Relaxed structures: Hf2TiSi2

In Hf2TiSi2, a fraction x of the Si atoms was replaced by Ge. Every composition used one cell of 10 atoms with 4 of these sites, and the atoms and the lattice relaxed.

Hf4Ti2Si3Ge (Cm), relaxed in PBEsol:
{"group": "Cm", "cell": {"a": 10.817, "b": 3.73, "c": 9.68, "beta": 118.05}, "sites": [["Ge", "2a", 0.3774, 0, 0.9343], ["Hf", "2a", 0.0173, 0, 0.1878], ["Hf", "2a", 0.1928, 0, 0.6039], ["Hf", "2a", 0.3028, 0.5, 0.3936], ["Hf", "2a", 0.4878, 0.5, 0.8151], ["Si", "2a", 0.0193, 0.5, 0.3882], ["Si", "2a", 0.1251, 0.5, 0.0664], ["Si", "2a", 0.4806, 0, 0.6109], ["Ti", "2a", 0.2123, 0.5, 0.8665], ["Ti", "2a", 0.2846, 0, 0.1333]]}

Hf4Ti2Si3Ge (Cm), relaxed in HSE06:
{"group": "Cm", "cell": {"a": 10.878, "b": 3.791, "c": 9.701, "beta": 118.35}, "sites": [["Ge", "2a", 0.3775, 0, 0.9331], ["Hf", "2a", 0.0168, 0, 0.1872], ["Hf", "2a", 0.1897, 0, 0.6027], ["Hf", "2a", 0.3042, 0.5, 0.3944], ["Hf", "2a", 0.4895, 0.5, 0.8165], ["Si", "2a", 0.0168, 0.5, 0.386], ["Si", "2a", 0.1254, 0.5, 0.0672], ["Si", "2a", 0.4843, 0, 0.6133], ["Ti", "2a", 0.2151, 0.5, 0.8704], ["Ti", "2a", 0.2809, 0, 0.1292]]}

Hf2TiSiGe (Cm), relaxed in PBEsol:
{"group": "Cm", "cell": {"a": 10.843, "b": 3.747, "c": 9.718, "beta": 118.15}, "sites": [["Ge", "2a", 0.0212, 0.5, 0.3873], ["Ge", "2a", 0.377, 0, 0.9346], ["Hf", "2a", 0.0167, 0, 0.1837], ["Hf", "2a", 0.1958, 0, 0.6074], ["Hf", "2a", 0.3026, 0.5, 0.3938], ["Hf", "2a", 0.4876, 0.5, 0.8155], ["Si", "2a", 0.125, 0.5, 0.0659], ["Si", "2a", 0.4791, 0, 0.6132], ["Ti", "2a", 0.2124, 0.5, 0.867], ["Ti", "2a", 0.2827, 0, 0.1316]]}

Hf2TiSiGe (Cm), relaxed in HSE06:
{"group": "Cm", "cell": {"a": 10.908, "b": 3.813, "c": 9.739, "beta": 118.52}, "sites": [["Ge", "2a", 0.0187, 0.5, 0.3847], ["Ge", "2a", 0.3771, 0, 0.9332], ["Hf", "2a", 0.0164, 0, 0.1828], ["Hf", "2a", 0.1922, 0, 0.606], ["Hf", "2a", 0.3036, 0.5, 0.3947], ["Hf", "2a", 0.4897, 0.5, 0.8174], ["Si", "2a", 0.1254, 0.5, 0.0671], ["Si", "2a", 0.4831, 0, 0.6159], ["Ti", "2a", 0.2155, 0.5, 0.8715], ["Ti", "2a", 0.2784, 0, 0.1266]]}

Hf4Ti2SiGe3 (Cm), relaxed in PBEsol:
{"group": "Cm", "cell": {"a": 10.875, "b": 3.764, "c": 9.765, "beta": 118.29}, "sites": [["Ge", "2a", 0.0228, 0.5, 0.385], ["Ge", "2a", 0.3771, 0, 0.9348], ["Ge", "2a", 0.4765, 0, 0.6139], ["Hf", "2a", 0.0172, 0, 0.1832], ["Hf", "2a", 0.1954, 0, 0.6071], ["Hf", "2a", 0.2999, 0.5, 0.39], ["Hf", "2a", 0.489, 0.5, 0.8204], ["Si", "2a", 0.1256, 0.5, 0.0658], ["Ti", "2a", 0.2139, 0.5, 0.8687], ["Ti", "2a", 0.2826, 0, 0.131]]}

Hf4Ti2SiGe3 (Cm), relaxed in HSE06:
{"group": "Cm", "cell": {"a": 10.945, "b": 3.832, "c": 9.788, "beta": 118.74}, "sites": [["Ge", "2a", 0.0206, 0.5, 0.3824], ["Ge", "2a", 0.3772, 0, 0.9331], ["Ge", "2a", 0.48, 0, 0.6166], ["Hf", "2a", 0.017, 0, 0.1821], ["Hf", "2a", 0.192, 0, 0.6053], ["Hf", "2a", 0.3007, 0.5, 0.3911], ["Hf", "2a", 0.4909, 0.5, 0.8226], ["Si", "2a", 0.126, 0.5, 0.0675], ["Ti", "2a", 0.2174, 0.5, 0.874], ["Ti", "2a", 0.2781, 0, 0.1254]]}

Hf2TiGe2 (C2/m), relaxed in PBEsol:
{"group": "C2/m", "cell": {"a": 10.936, "b": 3.764, "c": 9.808, "beta": 118.17}, "sites": [["Ge", "4i", 0.0237, 0.5, 0.3862], ["Ge", "4i", 0.126, 0.5, 0.0668], ["Hf", "4i", 0.015, 0, 0.1841], ["Hf", "4i", 0.1974, 0, 0.607], ["Ti", "4i", 0.2132, 0.5, 0.8664]]}

Hf2TiGe2 (C2/m), relaxed in HSE06:
{"group": "C2/m", "cell": {"a": 11.016, "b": 3.832, "c": 9.834, "beta": 118.69}, "sites": [["Ge", "4i", 0.02, 0.5, 0.3832], ["Ge", "4i", 0.1261, 0.5, 0.0693], ["Hf", "4i", 0.0136, 0, 0.1824], ["Hf", "4i", 0.1951, 0, 0.6054], ["Ti", "4i", 0.2174, 0.5, 0.8726]]}
